Relaxed surfaces of NaV2O4 (Pnma)

Miller indices refer to the conventional cell with roughly a = 9.1 Å, b = 2.9 Å, c = 10.6 Å. A slab's termination, or an adsorbate's site, needn't be the most stable one. Unless it was free, the lattice is the bulk crystal's, which may come from another functional.

A (001) slab (4 Na, 16 O and 8 V atoms, net moment 12 μB), relaxed in RPBE:
28
Lattice="2.9129 0 0 0 9.3488 0 0 0 24.9425" pbc="T T F"
O 2.185 9.175 7.516
Na 2.185 2.232 7.898
O 0.728 4.19 7.857
O 0.728 6.713 8.256
V 2.185 5.336 8.39
V 0.728 8.597 8.527
O 0.728 1.185 9.553
O 2.185 8.367 9.978
O 2.185 4.966 10.235
V 2.185 0.79 10.833
V 0.728 3.965 11.229
Na 0.728 6.967 11.19
O 2.185 2.702 11.571
O 0.728 0.262 12.149
O 0.728 4.936 12.794
O 2.185 7.377 13.372
V 0.728 8.639 13.714
Na 0.728 2.292 13.752
V 2.185 5.464 14.11
O 2.185 0.292 14.707
O 2.185 3.692 14.964
O 0.728 5.86 15.39
V 0.728 3.923 16.415
V 2.185 0.662 16.552
O 0.728 2.038 16.687
Na 2.185 6.907 17.044
O 0.728 8.864 17.086
O 2.185 4.5 17.427

A (001) slab with H added as an adsorbate (1 H, 8 Na, 32 O and 16 V atoms, net moment 23 μB), relaxed in RPBE with the first 38 atoms held:
57
Lattice="5.8257 0 0 0 9.3488 0 0 0 24.9425" pbc="T T F"
O 2.185 9.175 6.266
O 5.098 9.175 6.266
Na 2.185 2.232 6.648
Na 5.098 2.232 6.648
O 0.728 4.19 6.607
O 3.641 4.19 6.607
O 0.728 6.713 7.006
O 3.641 6.713 7.006
V 2.185 5.336 7.14
V 5.098 5.336 7.14
V 0.728 8.597 7.277
V 3.641 8.597 7.277
O 0.728 1.185 8.303
O 3.641 1.185 8.303
O 2.185 8.367 8.728
O 5.098 8.367 8.728
O 2.185 4.966 8.985
O 5.098 4.966 8.985
V 2.185 0.79 9.583
V 5.098 0.79 9.583
Na 0.728 6.967 9.94
Na 3.641 6.967 9.94
V 0.728 3.965 9.979
V 3.641 3.965 9.979
O 2.185 2.702 10.321
O 5.098 2.702 10.321
O 0.728 0.262 10.899
O 3.641 0.262 10.899
O 0.728 4.936 11.544
O 3.641 4.936 11.544
O 2.185 7.377 12.122
O 5.098 7.377 12.122
Na 0.728 2.292 12.502
Na 3.641 2.292 12.502
V 0.728 8.639 12.464
V 3.641 8.639 12.464
V 2.185 5.464 12.86
V 5.098 5.464 12.86
O 2.184 0.304 13.468
O 5.099 0.289 13.474
O 5.097 3.625 13.688
O 2.217 3.692 13.78
O 0.727 5.829 14.165
O 3.637 5.854 14.163
V 0.687 3.89 15.077
V 3.776 3.945 15.119
V 2.197 0.663 15.309
V 5.101 0.659 15.313
O 0.741 2.044 15.475
O 3.638 2.028 15.508
Na 2.186 6.917 15.78
Na 5.098 6.937 15.768
O 3.636 8.849 15.84
O 0.732 8.866 15.856
O 5.02 4.561 16.216
O 2.188 4.55 16.371
H 2.178 4.092 17.226

A (001) slab with OH added as an adsorbate (1 H, 8 Na, 33 O and 16 V atoms, net moment 23 μB), relaxed in RPBE with the first 38 atoms held:
58
Lattice="5.8257 0 0 0 9.3488 0 0 0 24.9425" pbc="T T F"
O 2.185 9.175 6.266
O 5.098 9.175 6.266
Na 2.185 2.232 6.648
Na 5.098 2.232 6.648
O 0.728 4.19 6.607
O 3.641 4.19 6.607
O 0.728 6.713 7.006
O 3.641 6.713 7.006
V 2.185 5.336 7.14
V 5.098 5.336 7.14
V 0.728 8.597 7.277
V 3.641 8.597 7.277
O 0.728 1.185 8.303
O 3.641 1.185 8.303
O 2.185 8.367 8.728
O 5.098 8.367 8.728
O 2.185 4.966 8.985
O 5.098 4.966 8.985
V 2.185 0.79 9.583
V 5.098 0.79 9.583
Na 0.728 6.967 9.94
Na 3.641 6.967 9.94
V 0.728 3.965 9.979
V 3.641 3.965 9.979
O 2.185 2.702 10.321
O 5.098 2.702 10.321
O 0.728 0.262 10.899
O 3.641 0.262 10.899
O 0.728 4.936 11.544
O 3.641 4.936 11.544
O 2.185 7.377 12.122
O 5.098 7.377 12.122
Na 0.728 2.292 12.502
Na 3.641 2.292 12.502
V 0.728 8.639 12.464
V 3.641 8.639 12.464
V 2.185 5.464 12.86
V 5.098 5.464 12.86
O 5.114 0.185 13.415
O 2.183 0.294 13.43
O 2.199 3.694 13.695
O 5.071 3.692 13.7
O 0.728 5.841 14.138
O 3.637 5.868 14.125
V 0.726 3.885 15.052
V 3.628 3.874 15.239
V 2.124 0.616 15.276
O 0.761 2.02 15.29
O 3.585 2.042 15.482
Na 5.109 6.921 15.709
O 3.635 8.862 15.747
V 5.126 0.684 15.79
O 0.818 8.78 15.84
Na 2.218 6.856 15.861
O 5.042 4.442 16.172
O 2.209 4.475 16.166
O 5.241 1.038 17.58
H 4.762 1.844 17.846

A (001) slab with OH added as an adsorbate (1 H, 8 Na, 33 O and 16 V atoms, net moment 23 μB), relaxed in RPBE with the first 38 atoms held:
58
Lattice="5.8257 0 0 0 9.3488 0 0 0 24.9425" pbc="T T F"
O 2.185 9.175 6.266
O 5.098 9.175 6.266
Na 2.185 2.232 6.648
Na 5.098 2.232 6.648
O 0.728 4.19 6.607
O 3.641 4.19 6.607
O 0.728 6.713 7.006
O 3.641 6.713 7.006
V 2.185 5.336 7.14
V 5.098 5.336 7.14
V 0.728 8.597 7.277
V 3.641 8.597 7.277
O 0.728 1.185 8.303
O 3.641 1.185 8.303
O 2.185 8.367 8.728
O 5.098 8.367 8.728
O 2.185 4.966 8.985
O 5.098 4.966 8.985
V 2.185 0.79 9.583
V 5.098 0.79 9.583
Na 0.728 6.967 9.94
Na 3.641 6.967 9.94
V 0.728 3.965 9.979
V 3.641 3.965 9.979
O 2.185 2.702 10.321
O 5.098 2.702 10.321
O 0.728 0.262 10.899
O 3.641 0.262 10.899
O 0.728 4.936 11.544
O 3.641 4.936 11.544
O 2.185 7.377 12.122
O 5.098 7.377 12.122
Na 0.728 2.292 12.502
Na 3.641 2.292 12.502
V 0.728 8.639 12.464
V 3.641 8.639 12.464
V 2.185 5.464 12.86
V 5.098 5.464 12.86
O 2.257 0.443 13.255
O 5.025 0.443 13.255
O 2.249 3.682 13.698
O 5.033 3.682 13.698
O 3.641 5.95 14.033
O 0.728 5.692 14.149
O 0.728 8.431 14.66
V 0.728 3.784 15.027
O 0.728 1.934 15.137
V 2.069 0.441 15.197
V 5.213 0.441 15.197
V 3.641 3.677 15.243
O 3.641 1.907 15.455
O 3.641 8.733 15.563
Na 2.187 6.776 15.725
Na 5.095 6.776 15.725
O 2.243 4.352 16.149
O 5.039 4.352 16.149
O 0.728 0.069 16.872
H 0.728 0.783 17.533

A (001) slab (8 Na, 32 O and 16 V atoms, net moment 24 μB), relaxed in RPBE with the first 38 atoms held:
56
Lattice="5.8257 0 0 0 9.3488 0 0 0 24.9425" pbc="T T F"
O 2.185 9.175 6.266
O 5.098 9.175 6.266
Na 2.185 2.232 6.648
Na 5.098 2.232 6.648
O 0.728 4.19 6.607
O 3.641 4.19 6.607
O 0.728 6.713 7.006
O 3.641 6.713 7.006
V 2.185 5.336 7.14
V 5.098 5.336 7.14
V 0.728 8.597 7.277
V 3.641 8.597 7.277
O 0.728 1.185 8.303
O 3.641 1.185 8.303
O 2.185 8.367 8.728
O 5.098 8.367 8.728
O 2.185 4.966 8.985
O 5.098 4.966 8.985
V 2.185 0.79 9.583
V 5.098 0.79 9.583
Na 0.728 6.967 9.94
Na 3.641 6.967 9.94
V 0.728 3.965 9.979
V 3.641 3.965 9.979
O 2.185 2.702 10.321
O 5.098 2.702 10.321
O 0.728 0.262 10.899
O 3.641 0.262 10.899
O 0.728 4.936 11.544
O 3.641 4.936 11.544
O 2.185 7.377 12.122
O 5.098 7.377 12.122
Na 0.728 2.292 12.502
Na 3.641 2.292 12.502
V 0.728 8.639 12.464
V 3.641 8.639 12.464
V 2.185 5.464 12.86
V 5.098 5.464 12.86
O 2.186 0.29 13.457
O 5.098 0.292 13.458
O 2.188 3.694 13.715
O 5.093 3.693 13.714
O 0.728 5.862 14.137
O 3.641 5.858 14.141
V 0.728 3.921 15.141
V 3.642 3.924 15.191
V 2.184 0.661 15.303
V 5.1 0.664 15.302
O 0.729 2.036 15.425
O 3.641 2.041 15.446
Na 2.19 6.907 15.792
Na 5.092 6.909 15.79
O 0.731 8.864 15.837
O 3.642 8.864 15.834
O 2.196 4.499 16.179
O 5.086 4.503 16.178
